Relaxed structures from a DFT study of one O2 molecule on free-standing monolayer 1H-WSe2 with two Se vacancies, one in each face and as close as they can be

They can include metastable forms, forms that only their symmetry keeps from distorting, and reference structures, such as a clean host or a free molecule. Many lattices were held, and may come from another functional. Learned potentials proposed many of the starting structures, and made any amorphous part.

A sheet (2 O, 52 Se and 27 W atoms, net moment 2 μB), relaxed in r2SCAN+rVV10:
81
Lattice="14.869 8.5846 0 -14.869 8.5846 0 0 0 17" pbc="T T F"
Se -1.596 2.728 5.625
Se 1.597 2.728 5.626
Se -4.941 2.853 5.618
Se 4.943 2.853 5.618
Se -9.946 5.742 5.622
Se -6.614 5.725 5.623
Se -3.291 5.685 5.622
Se 0 5.684 5.621
Se 3.292 5.687 5.62
Se 6.616 5.726 5.622
Se 9.946 5.742 5.619
Se -11.707 8.603 5.627
Se -8.297 8.59 5.621
Se -4.955 8.583 5.626
Se -1.651 8.576 5.623
Se 1.652 8.577 5.623
Se 4.957 8.584 5.626
Se 8.299 8.591 5.62
Se 11.708 8.603 5.625
Se -6.602 11.45 5.622
Se -3.279 11.474 5.62
Se 0.001 11.462 5.619
Se 3.28 11.475 5.622
Se 6.603 11.45 5.623
Se -1.565 14.422 5.625
Se 1.566 14.422 5.627
W -1.398 0.807 7.273
W 1.399 0.807 7.275
W -6.603 3.812 7.28
W -3.275 3.762 7.278
W 0.001 3.751 7.277
W 3.277 3.763 7.277
W 6.606 3.813 7.279
W -11.62 6.709 7.278
W -8.281 6.683 7.28
W -4.947 6.663 7.28
W -1.646 6.653 7.28
W 1.648 6.654 7.279
W 4.949 6.664 7.28
W 8.283 6.683 7.278
W 11.62 6.708 7.276
W -9.97 9.54 7.277
W -6.623 9.537 7.28
W 0.001 9.542 7.28
W 6.625 9.537 7.28
W 9.972 9.54 7.277
W -3.297 9.551 7.28
W 3.298 9.551 7.281
W -4.939 12.415 7.278
W -1.621 12.449 7.277
W 1.622 12.45 7.279
W 4.941 12.415 7.28
W 0 15.555 7.274
Se -1.594 2.724 8.927
Se 1.597 2.727 8.926
Se -4.939 2.851 8.938
Se 4.941 2.852 8.938
Se -9.947 5.743 8.937
Se -6.614 5.725 8.938
Se -3.29 5.684 8.938
Se 0.001 5.681 8.936
Se 3.292 5.685 8.937
Se 6.617 5.725 8.936
Se 9.949 5.743 8.935
Se -11.709 8.604 8.926
Se -8.299 8.591 8.937
Se -4.956 8.584 8.935
Se -1.651 8.576 8.937
Se 1.652 8.576 8.937
Se 4.958 8.584 8.935
Se 8.301 8.591 8.936
Se 11.711 8.603 8.924
Se 6.604 11.45 8.938
Se -6.601 11.45 8.936
Se -3.278 11.476 8.936
Se 0 11.464 8.939
Se 3.279 11.476 8.938
Se -1.563 14.424 8.925
Se 1.563 14.426 8.928
O -14.523 8.739 11.07
O 14.155 8.21 11.382

A sheet (2 O, 52 Se and 27 W atoms), relaxed in r2SCAN+rVV10:
81
Lattice="14.869 8.5846 0 -14.869 8.5846 0 0 0 17" pbc="T T F"
Se -1.621 2.773 6.844
Se 1.621 2.773 6.844
Se -4.945 2.855 6.838
Se 4.945 2.855 6.838
Se -9.938 5.738 6.838
Se -6.614 5.725 6.842
Se -3.295 5.696 6.842
Se 0 5.694 6.838
Se 3.295 5.696 6.842
Se 6.614 5.725 6.842
Se 9.938 5.738 6.838
Se -11.657 8.602 6.844
Se -8.289 8.59 6.842
Se -4.956 8.585 6.843
Se -1.651 8.579 6.842
Se 1.651 8.579 6.842
Se 4.957 8.585 6.843
Se 8.288 8.59 6.842
Se 11.657 8.602 6.844
Se -6.604 11.45 6.842
Se 6.604 11.45 6.842
Se -3.286 11.468 6.842
Se 0 11.46 6.838
Se 3.286 11.467 6.842
Se -1.591 14.379 6.844
Se 1.591 14.379 6.844
O 0 0 7.328
W -1.478 0.853 8.5
W 1.478 0.854 8.5
W -6.605 3.813 8.5
W -3.284 3.776 8.5
W 0 3.775 8.5
W 3.284 3.776 8.5
W 6.605 3.813 8.5
W -11.6 6.697 8.5
W -8.279 6.68 8.5
W -4.951 6.669 8.5
W -1.646 6.66 8.5
W 1.646 6.66 8.5
W 4.951 6.669 8.5
W 8.279 6.681 8.5
W 11.6 6.697 8.5
W -9.957 9.541 8.5
W -6.619 9.538 8.5
W -3.3 9.548 8.5
W 0 9.542 8.5
W 3.3 9.547 8.5
W 6.619 9.538 8.5
W 9.956 9.54 8.5
W -4.944 12.414 8.5
W -1.628 12.437 8.5
W 1.629 12.437 8.5
W 4.944 12.414 8.5
W 0 15.463 8.5
O 0 0 9.671
Se -1.621 2.773 10.156
Se 1.621 2.773 10.156
Se -4.945 2.855 10.162
Se 4.945 2.855 10.162
Se -9.938 5.738 10.162
Se -6.614 5.725 10.159
Se -3.295 5.696 10.158
Se 0 5.694 10.162
Se 3.295 5.696 10.158
Se 6.614 5.725 10.158
Se 9.938 5.738 10.162
Se -11.657 8.602 10.156
Se -8.289 8.59 10.158
Se -4.956 8.585 10.157
Se -1.651 8.579 10.159
Se 1.651 8.579 10.159
Se 4.957 8.585 10.157
Se 8.288 8.59 10.158
Se 11.657 8.602 10.156
Se 6.604 11.45 10.159
Se -6.604 11.45 10.159
Se -3.286 11.468 10.158
Se 0 11.46 10.162
Se 3.286 11.468 10.158
Se -1.591 14.379 10.155
Se 1.591 14.379 10.156

A sheet (2 O, 52 Se and 27 W atoms, net moment 2 μB), relaxed in r2SCAN+rVV10:
81
Lattice="14.869 8.5846 0 -14.869 8.5846 0 0 0 17" pbc="T T F"
Se -1.587 2.732 5.597
Se 1.606 2.73 5.597
Se -4.932 2.857 5.588
Se -9.936 5.748 5.591
Se -6.605 5.731 5.592
Se -3.281 5.689 5.592
Se 0.01 5.687 5.591
Se 3.301 5.69 5.59
Se 6.625 5.73 5.591
Se 9.955 5.747 5.59
Se -11.697 8.607 5.597
Se -8.289 8.596 5.59
Se -4.947 8.589 5.595
Se -1.642 8.582 5.593
Se 1.661 8.582 5.592
Se 4.967 8.589 5.595
Se 8.308 8.596 5.589
Se 11.716 8.607 5.595
Se -9.917 11.441 5.588
Se -6.593 11.455 5.592
Se -3.271 11.48 5.59
Se 0.009 11.469 5.589
Se 3.289 11.482 5.591
Se 6.613 11.456 5.592
Se -1.556 14.428 5.595
Se 1.575 14.429 5.596
W -1.39 0.81 7.244
W -6.594 3.818 7.249
W -3.267 3.766 7.249
W 0.009 3.754 7.248
W 3.286 3.767 7.248
W -11.61 6.714 7.248
W -8.272 6.689 7.249
W -4.939 6.668 7.249
W -1.637 6.658 7.25
W 1.657 6.658 7.249
W 4.959 6.668 7.249
W 8.292 6.688 7.248
W 11.628 6.713 7.246
W -13.46 9.394 7.246
W -9.96 9.544 7.248
W -6.615 9.542 7.249
W 0.01 9.548 7.249
W 6.635 9.542 7.249
W 9.98 9.544 7.246
W -3.289 9.557 7.249
W 3.308 9.557 7.249
W -8.255 12.402 7.249
W -4.931 12.42 7.248
W 4.95 12.421 7.249
W -1.613 12.456 7.247
W 1.631 12.457 7.248
W 0.009 15.56 7.245
Se -1.586 2.727 8.898
Se 1.606 2.729 8.898
Se -4.931 2.855 8.908
Se -9.937 5.749 8.907
Se -6.606 5.73 8.906
Se -3.281 5.689 8.907
Se 0.01 5.686 8.907
Se 3.302 5.689 8.907
Se 6.626 5.73 8.905
Se 9.956 5.748 8.905
Se -11.698 8.608 8.897
Se -8.289 8.596 8.907
Se -4.947 8.589 8.904
Se -1.642 8.582 8.906
Se 1.661 8.582 8.906
Se 4.967 8.589 8.903
Se 8.31 8.596 8.906
Se 11.717 8.608 8.894
Se -9.918 11.441 8.908
Se -6.593 11.455 8.906
Se -3.27 11.482 8.906
Se 0.009 11.47 8.908
Se 3.289 11.482 8.907
Se 6.613 11.456 8.906
Se -1.555 14.43 8.896
Se 1.572 14.431 8.898
O -14.624 8.686 10.968
O 14.06 8.245 11.412
